Relaxed surfaces of RbClO4 (P21/m)

Miller indices refer to the conventional cell with roughly a = 5.1 Å, b = 5.5 Å, c = 7.4 Å, beta = 110.1°. A slab's termination, or an adsorbate's site, needn't be the most stable one. Unless it was free, the lattice is the bulk crystal's, which may come from another functional.

A (001) slab (4 Cl, 16 O and 4 Rb atoms), relaxed in r2SCAN+rVV10:
24
Lattice="5.0918 0 0 0 5.4835 0 0 0 27.5965" pbc="T T F"
O 3.822 0.183 7.959
O 3.822 2.559 7.959
Rb 1.389 4.113 8.651
Cl 4.046 1.371 8.755
O 0.342 1.371 9.21
O 3.16 1.371 9.896
O 4.539 4.113 10.833
O 2.249 4.113 11.45
Cl 3.618 4.113 11.942
Rb 1.166 1.371 12.054
O 3.823 2.929 12.756
O 3.823 5.296 12.756
O 1.299 0.187 14.84
O 1.299 2.554 14.84
Rb 3.956 4.113 15.543
Cl 1.505 1.371 15.655
O 2.873 1.371 16.147
O 0.583 1.371 16.763
O 1.962 4.113 17.7
O 4.78 4.113 18.387
Cl 1.076 4.113 18.842
Rb 3.733 1.371 18.946
O 1.3 2.925 19.638
O 1.3 5.3 19.638

A (001) slab (4 Cl, 16 O and 4 Rb atoms), relaxed in r2SCAN+rVV10:
24
Lattice="5.0918 0 0 0 5.4835 0 0 0 28.778" pbc="T T F"
O 4.554 4.113 7.984
O 2.257 4.113 8.591
Cl 3.623 4.113 9.078
Rb 1.174 1.371 9.215
O 3.827 2.925 9.9
O 3.827 5.3 9.9
O 1.299 0.188 11.989
O 1.299 2.554 11.989
Rb 3.953 4.113 12.667
Cl 1.515 1.371 12.803
O 2.889 1.371 13.277
O 0.607 1.371 13.921
O 1.985 4.113 14.857
O 4.794 4.113 15.501
Cl 1.076 4.113 15.975
Rb 3.731 1.371 16.111
O 1.292 2.929 16.789
O 1.292 5.296 16.789
O 3.857 0.183 18.878
O 3.857 2.559 18.878
Rb 1.418 4.113 19.563
Cl 4.061 1.371 19.7
O 0.335 1.371 20.187
O 3.13 1.371 20.794

A (11-1) slab (6 Cl, 24 O and 6 Rb atoms), relaxed in r2SCAN+rVV10:
36
Lattice="7.3619 0 0 1.7714 7.2703 0 0 0 25.6276" pbc="T T F"
O 3.692 0.127 7.837
O 2.322 2.049 8.134
O 6.891 4.434 8.665
O 8.634 6.046 8.709
Cl 3.154 1.06 8.786
Rb 3.975 4.746 8.92
O 4.231 1.753 9.488
Cl 7.764 5.216 9.518
Rb 7.111 1.626 9.622
O 2.355 0.337 9.774
O 1.222 4.31 10.309
O 6.971 6.049 10.394
O 5.625 3.369 11.51
O 4.072 5.137 11.789
O 6.813 0.368 12.317
O 1.218 1.938 12.311
Rb 3.89 0.517 12.368
Cl 4.919 4.177 12.474
Cl 0.395 1.09 13.154
O 4.096 3.329 13.316
Rb 1.424 4.751 13.259
O 5.863 4.9 13.31
O 1.242 0.13 13.839
O 7.051 1.898 14.118
O 7.476 6.489 15.233
O 4.092 0.958 15.318
O 2.959 4.931 15.854
Rb 5.565 3.642 16.006
Cl 4.913 0.052 16.11
O 1.084 3.515 16.14
Rb 1.339 0.522 16.707
Cl 2.16 4.208 16.842
O 5.814 6.492 16.919
O 5.785 0.833 16.963
O 2.992 3.218 17.494
O 1.623 5.14 17.791

A (110) slab (6 Cl, 24 O and 6 Rb atoms), relaxed in r2SCAN+rVV10 with the first 14 atoms held:
36
Lattice="7.3514 0 0 -1.7528 7.2748 0 0 0 26.5906" pbc="T T F"
O -1.425 5.983 11.434
O 1.765 2.45 11.553
O 2.422 4.616 12.236
Cl 1.734 3.406 12.65
O 5.27 1.469 12.798
Rb 0.948 7.141 12.762
O 0.369 3.711 13
O -0.029 0.589 13.591
O 2.422 2.831 13.792
Rb 4.991 4.434 13.829
Cl 5.958 0.894 13.941
O 3.517 6.959 14.354
O 5.926 1.85 15.037
O 0.012 5.591 15.157
O 1.714 6.726 7.887
O 4.174 1.611 8.581
Cl 3.402 0.431 8.936
O 2.031 0.826 9.183
Rb 2.618 4.167 9.206
O 5.19 5.63 9.219
O -0.134 4.636 9.957
Rb 6.674 1.295 10.246
O 2.22 7.132 10.155
Cl 5.88 5.024 10.336
O 5.149 3.847 10.777
O 2.543 0.453 15.814
Rb 1.018 3.005 16.345
Cl 0.059 6.55 16.255
O 3.719 4.443 16.436
O -1.279 6.938 16.633
Rb 5.074 0.132 17.385
O 5.66 3.474 17.407
O 0.748 5.945 17.372
Cl 4.289 3.868 17.655
O 3.517 2.689 18.01
O 4.225 4.848 18.704

A (11-2) slab (8 Cl, 32 O and 8 Rb atoms), relaxed in r2SCAN+rVV10 with the first 20 atoms held:
48
Lattice="7.483 0 0 2.2756 8.8932 0 0 0 29.1269" pbc="T T F"
Rb 6.085 6.104 12.092
O 1.686 0.347 12.489
O 8.816 7.261 12.554
O 5.306 3.375 13.149
O 3.284 6.037 13.082
O 4.628 0.171 13.742
O 7.257 2.15 13.677
Rb 2.506 3.308 14.139
Cl 6.321 3.152 14.163
O 7.041 4.391 14.399
O 5.568 7.374 14.728
Rb 2.62 8.457 14.988
Cl 6.287 8.613 14.964
O 3.075 0.721 15.45
O 5.705 2.7 15.385
O 1.841 5.728 16.044
O 7.303 8.39 15.978
O 1.164 2.524 16.638
O 3.793 4.503 16.573
Rb 6.524 5.661 17.035
O 6.902 4.131 8.08
O 5.223 2.696 8.965
Cl 6.031 3.881 9.198
Rb 2.282 3.825 9.343
O 5.147 5.01 9.425
O 1.381 1.046 10.247
O 6.849 3.675 10.392
O 2.838 6.624 10.826
O 5.571 8.669 10.84
Cl 2.357 0.784 11.284
Rb 6.033 0.996 11.272
O 3.091 2.016 11.553
O 1.509 4.996 11.91
Cl 2.253 6.236 12.083
Cl 2.873 5.529 17.044
O 3.616 6.769 17.217
O 7.242 0.855 17.573
Cl 7.976 2.088 17.843
Rb 4.3 1.876 17.855
O 7.038 3.095 18.287
O 2.288 5.141 18.301
O 5.76 8.089 18.735
O 1.469 1.826 18.88
O 7.462 6.755 19.702
Rb 2.844 7.94 19.784
Cl 6.578 7.884 19.929
O 5.109 0.175 20.162
O 5.706 7.633 21.047

A (11-2) slab (8 Cl, 32 O and 8 Rb atoms), relaxed in r2SCAN+rVV10:
48
Lattice="7.483 0 0 2.2756 8.8932 0 0 0 27.4172" pbc="T T F"
O 3.019 5.227 8.058
O 5.051 4.022 8.307
O 2.46 1.631 8.479
Cl 4.106 4.923 8.952
Rb 7.705 5.262 8.963
O 4.812 6.138 9.313
O 0.806 0.28 9.528
Cl 1.65 1.448 9.65
Rb 5.348 1.58 9.85
O 0.795 2.612 9.867
O 3.587 4.286 10.151
O 2.519 1.294 10.815
O 7.112 7.637 10.773
O 6.426 4.225 11.437
O 9.01 6.375 11.395
Rb 4.245 7.507 11.825
Cl 8.058 7.379 11.851
O 8.766 8.601 12.167
O 5.035 2.632 12.505
Rb 2.053 3.707 12.559
Cl 5.772 3.873 12.676
O 7.354 6.897 13.011
O 4.844 4.915 13.075
O 1.27 1.009 13.701
O 6.766 3.697 13.716
O 5.468 8.684 14.342
O 2.958 6.702 14.406
Cl 2.265 0.833 14.741
Rb 5.984 0.999 14.858
O 3.002 2.073 14.912
O 1.546 4.998 15.25
Rb 6.068 6.092 15.592
Cl 2.254 6.22 15.566
O 1.61 0.481 15.98
O 8.785 7.224 16.022
O 5.518 3.411 16.602
O 3.2 5.962 16.644
O 4.45 0.419 17.266
O 7.242 2.094 17.55
Rb 2.688 3.125 17.567
Cl 6.386 3.258 17.767
O 7.231 4.426 17.889
O 5.5 7.461 18.104
Rb 2.608 8.337 18.454
Cl 6.206 8.676 18.465
O 5.577 3.075 18.938
O 2.986 0.684 19.11
O 7.293 8.372 19.359

A (001) slab (6 Cl, 24 O and 6 Rb atoms), relaxed in r2SCAN+rVV10 with the first 12 atoms held:
36
Lattice="5.0918 0 0 0 5.4835 0 0 0 34.4985" pbc="T T F"
O 1.299 0.187 14.852
O 1.299 2.555 14.852
Rb 3.953 4.113 15.529
Cl 1.516 1.371 15.665
O 2.892 1.371 16.136
O 0.61 1.371 16.786
O 1.981 4.113 17.712
O 4.791 4.113 18.363
Cl 1.075 4.113 18.834
Rb 3.73 1.371 18.97
O 1.293 2.929 19.646
O 1.293 5.297 19.646
O 3.823 0.183 7.959
O 3.823 2.559 7.959
Rb 1.39 4.113 8.652
Cl 4.046 1.371 8.756
O 0.341 1.371 9.213
O 3.158 1.371 9.896
O 4.537 4.113 10.83
O 2.247 4.113 11.45
Cl 3.617 4.113 11.94
Rb 1.167 1.371 12.058
O 3.823 2.929 12.754
O 3.823 5.296 12.754
O 3.86 0.187 21.745
O 3.86 2.554 21.745
Rb 1.425 4.113 22.44
Cl 4.067 1.371 22.559
O 0.344 1.371 23.048
O 3.146 1.371 23.668
O 4.525 4.113 24.602
O 2.251 4.113 25.285
Cl 3.638 4.113 25.742
Rb 1.202 1.371 25.847
O 3.86 2.925 26.539
O 3.86 5.3 26.539
